Relaxed structures from a DFT study of cyclo[CCCHCHCCCHCH] adsorbed on Al/Ir-terminated IrAl(110)

They can include metastable forms and reference structures, such as a clean host or a free molecule. Learned potentials proposed many of the starting structures, and made any amorphous part.

A slab (Al32C8H4Ir32), relaxed in rev-vdW-DF2 with the first 32 atoms held:
76
Lattice="10.4141 0 0 -3.4714 9.8185 0 0 0 22.5" pbc="T T F"
Ir 0.868 1.227 6
Al 3.471 1.227 6
Ir 6.075 1.227 6
Al 8.678 1.227 6
Al 0 3.682 6
Ir 2.603 3.682 6
Al 5.207 3.682 6
Ir 7.81 3.682 6
Ir -0.868 6.136 6
Al 1.736 6.136 6
Ir 4.339 6.136 6
Al 6.943 6.136 6
Al -1.736 8.591 6
Ir 0.868 8.591 6
Al 3.471 8.591 6
Ir 6.075 8.591 6
Al 0 0 8.126
Ir 2.603 0 8.126
Al 5.207 0 8.126
Ir 7.81 0 8.126
Ir -0.868 2.455 8.126
Al 1.736 2.455 8.126
Ir 4.339 2.455 8.126
Al 6.943 2.455 8.126
Al -1.736 4.909 8.126
Ir 0.868 4.909 8.126
Al 3.471 4.909 8.126
Ir 6.075 4.909 8.126
Ir -2.603 7.364 8.126
Al 0 7.364 8.126
Ir 2.603 7.364 8.126
Al 5.207 7.364 8.126
Ir 0.896 1.22 10.212
Ir 6.077 1.23 10.194
Ir 2.575 3.689 10.212
Ir 7.809 3.679 10.194
Ir -0.866 6.14 10.239
Ir 4.323 6.161 10.212
Ir 0.866 8.588 10.239
Ir 6.091 8.566 10.212
Al 3.479 1.243 10.272
Al 8.689 1.22 10.26
Al -0.008 3.666 10.272
Al 5.196 3.689 10.26
Al 1.745 6.13 10.281
Al 6.93 6.124 10.272
Al -1.745 8.598 10.281
Al 3.484 8.604 10.272
Ir 7.805 0.024 12.278
Ir 4.364 2.458 12.278
Ir 9.522 2.452 12.278
Ir 6.08 4.885 12.278
Ir 2.525 0.01 12.357
Ir 0.947 4.899 12.357
Ir 2.639 7.293 12.358
Al 0 7.364 12.403
Ir 7.775 7.435 12.358
Al 5.229 0.031 12.46
Al 10.363 0.036 12.508
Al 1.736 2.455 12.534
Al 3.523 4.873 12.508
Al 8.656 4.878 12.459
Al 5.207 7.364 12.534
Al 6.943 2.455 12.553
C 0.736 6.002 14.123
C 1.53 7.124 14.123
C -1.529 7.604 14.123
C -0.735 8.726 14.123
C -0.339 5.705 15.08
C -1.45 6.491 15.08
C 1.45 8.236 15.082
C 0.34 9.022 15.081
H 3.768 0.128 15.665
H -0.296 4.781 15.665
H 8.078 6.224 15.665
H 2.335 8.502 15.668

A slab (Al32C8H4Ir32), relaxed in rev-vdW-DF2 with the first 32 atoms held:
76
Lattice="10.4141 0 0 -3.4714 9.8185 0 0 0 22.5" pbc="T T F"
Ir 0.868 1.227 6
Al 3.471 1.227 6
Ir 6.075 1.227 6
Al 8.678 1.227 6
Al 0 3.682 6
Ir 2.603 3.682 6
Al 5.207 3.682 6
Ir 7.81 3.682 6
Ir -0.868 6.136 6
Al 1.736 6.136 6
Ir 4.339 6.136 6
Al 6.943 6.136 6
Al -1.736 8.591 6
Ir 0.868 8.591 6
Al 3.471 8.591 6
Ir 6.075 8.591 6
Al 0 0 8.126
Ir 2.603 0 8.126
Al 5.207 0 8.126
Ir 7.81 0 8.126
Ir -0.868 2.455 8.126
Al 1.736 2.455 8.126
Ir 4.339 2.455 8.126
Al 6.943 2.455 8.126
Al -1.736 4.909 8.126
Ir 0.868 4.909 8.126
Al 3.471 4.909 8.126
Ir 6.075 4.909 8.126
Ir -2.603 7.364 8.126
Al 0 7.364 8.126
Ir 2.603 7.364 8.126
Al 5.207 7.364 8.126
Ir 0.907 1.232 10.21
Ir 6.103 1.199 10.232
Ir 2.611 3.688 10.198
Ir 7.847 3.665 10.232
Ir 4.336 6.128 10.198
Ir -0.917 6.165 10.242
Ir 0.825 8.628 10.242
Ir 6.084 8.553 10.21
Al 8.672 1.232 10.293
Al 3.505 1.259 10.277
Al 0.01 3.702 10.271
Al 5.223 3.67 10.251
Al 1.725 6.144 10.254
Al 6.924 6.094 10.277
Al -1.74 8.594 10.259
Al 3.456 8.575 10.272
Al 10.33 0.06 12.224
Ir -0.836 2.515 12.344
Ir 4.382 2.495 12.288
Ir 0.89 4.942 12.275
Ir 6.051 4.855 12.288
Ir 2.58 7.332 12.275
Ir 4.293 9.768 12.345
Ir -2.61 7.387 12.377
Ir -0.892 9.817 12.377
Al 5.198 0.009 12.518
Al 6.969 2.436 12.543
Al 1.828 2.587 12.487
Al 8.667 4.915 12.518
Al 5.113 7.232 12.487
Al 0.032 7.341 12.455
Al 3.466 4.913 12.617
C 1.321 0.758 13.851
C 0.171 1.526 13.941
C 6.668 8.321 13.851
C 5.561 9.149 13.941
C -2.455 8.182 14.474
C -1.59 9.406 14.474
C 8.933 0.219 15.125
C 9.713 1.323 15.126
H -2.262 7.419 15.232
H -0.805 9.479 15.232
H 8.18 0.024 15.893
H 9.646 2.098 15.893

A slab (Al32C8H4Ir32), relaxed in rev-vdW-DF2 with the first 32 atoms held:
76
Lattice="10.4141 0 0 -3.4714 9.8185 0 0 0 22.5" pbc="T T F"
Ir 0.868 1.227 6
Al 3.471 1.227 6
Ir 6.075 1.227 6
Al 8.678 1.227 6
Al 0 3.682 6
Ir 2.603 3.682 6
Al 5.207 3.682 6
Ir 7.81 3.682 6
Ir -0.868 6.136 6
Al 1.736 6.136 6
Ir 4.339 6.136 6
Al 6.943 6.136 6
Al -1.736 8.591 6
Ir 0.868 8.591 6
Al 3.471 8.591 6
Ir 6.075 8.591 6
Al 0 0 8.126
Ir 2.603 0 8.126
Al 5.207 0 8.126
Ir 7.81 0 8.126
Ir -0.868 2.455 8.126
Al 1.736 2.455 8.126
Ir 4.339 2.455 8.126
Al 6.943 2.455 8.126
Al -1.736 4.909 8.126
Ir 0.868 4.909 8.126
Al 3.471 4.909 8.126
Ir 6.075 4.909 8.126
Ir -2.603 7.364 8.126
Al 0 7.364 8.126
Ir 2.603 7.364 8.126
Al 5.207 7.364 8.126
Ir 0.833 1.244 10.228
Ir 6.072 1.223 10.203
Ir 2.576 3.709 10.228
Ir 7.801 3.669 10.203
Ir -0.859 6.149 10.203
Ir 4.367 6.109 10.228
Ir 0.871 8.596 10.203
Ir 6.11 8.574 10.228
Al 3.457 1.237 10.252
Al 8.666 1.203 10.269
Al 0.002 3.68 10.288
Al 5.188 3.662 10.27
Al 6.941 6.138 10.288
Al 1.754 6.156 10.27
Al -1.723 8.615 10.27
Al 3.486 8.581 10.252
Ir 2.627 0.041 12.278
Ir 4.308 2.419 12.278
Ir 9.494 2.41 12.316
Ir 6.05 4.845 12.317
Al -1.736 4.909 12.268
Ir 0.892 4.974 12.317
Ir -2.551 7.408 12.317
Ir 2.635 7.4 12.278
Ir 4.316 9.777 12.278
Al 0 0 12.521
Al 6.863 2.342 12.534
Al 1.711 2.472 12.495
Al 3.471 4.909 12.522
Al 5.231 7.346 12.495
Al 0.08 7.477 12.534
Al 5.207 0 12.59
C 8.468 3.397 13.914
C 7.323 4.208 13.914
C -0.38 5.611 13.914
C -1.526 6.421 13.914
C -0.959 3.526 15.01
C -0.173 4.637 15.011
C 7.116 5.181 15.011
C 7.902 6.291 15.012
H -0.816 2.708 15.72
H 0.645 4.774 15.721
H 6.298 5.042 15.722
H 7.76 7.108 15.723

A slab (Al32C8H4Ir32), relaxed in rev-vdW-DF2 with the first 32 atoms held:
76
Lattice="10.4141 0 0 -3.4714 9.8185 0 0 0 22.5" pbc="T T F"
Ir 0.868 1.227 6
Al 3.471 1.227 6
Ir 6.075 1.227 6
Al 8.678 1.227 6
Al 0 3.682 6
Ir 2.603 3.682 6
Al 5.207 3.682 6
Ir 7.81 3.682 6
Ir -0.868 6.136 6
Al 1.736 6.136 6
Ir 4.339 6.136 6
Al 6.943 6.136 6
Al -1.736 8.591 6
Ir 0.868 8.591 6
Al 3.471 8.591 6
Ir 6.075 8.591 6
Al 0 0 8.126
Ir 2.603 0 8.126
Al 5.207 0 8.126
Ir 7.81 0 8.126
Ir -0.868 2.455 8.126
Al 1.736 2.455 8.126
Ir 4.339 2.455 8.126
Al 6.943 2.455 8.126
Al -1.736 4.909 8.126
Ir 0.868 4.909 8.126
Al 3.471 4.909 8.126
Ir 6.075 4.909 8.126
Ir -2.603 7.364 8.126
Al 0 7.364 8.126
Ir 2.603 7.364 8.126
Al 5.207 7.364 8.126
Ir 0.862 1.218 10.197
Ir 6.023 1.257 10.25
Ir 2.58 3.649 10.214
Ir 7.765 3.721 10.25
Ir -0.823 6.097 10.25
Ir 4.363 6.17 10.214
Ir 0.92 8.562 10.25
Ir 6.081 8.6 10.197
Al 3.452 1.185 10.277
Al 8.667 1.235 10.255
Al -0.033 3.65 10.277
Al 5.204 3.684 10.253
Al 1.739 6.134 10.254
Al 6.976 6.169 10.277
Al -1.725 8.583 10.255
Al 3.491 8.633 10.277
Al 3.472 4.909 12.166
Ir 7.832 0.043 12.29
Ir 9.514 2.421 12.29
Ir -2.571 7.398 12.29
Ir -0.889 9.776 12.29
Ir 4.342 2.471 12.403
Ir 0.883 4.918 12.403
Ir 6.06 4.9 12.403
Ir 2.601 7.347 12.403
Al 5.207 0 12.504
Al 1.628 2.3 12.453
Al 6.981 2.429 12.483
Al -1.736 4.909 12.504
Al -0.037 7.39 12.484
Al 5.316 7.519 12.452
Al 0 0 12.657
C 3.233 3.395 13.887
C 2.123 4.18 13.887
C 4.819 5.637 13.888
C 3.708 6.422 13.888
C 4.52 3.248 14.51
C 5.386 4.472 14.51
C 1.556 5.344 14.51
C 2.422 6.568 14.51
H 4.703 2.483 15.267
H 6.168 4.555 15.268
H 0.774 5.261 15.268
H 2.239 7.333 15.268
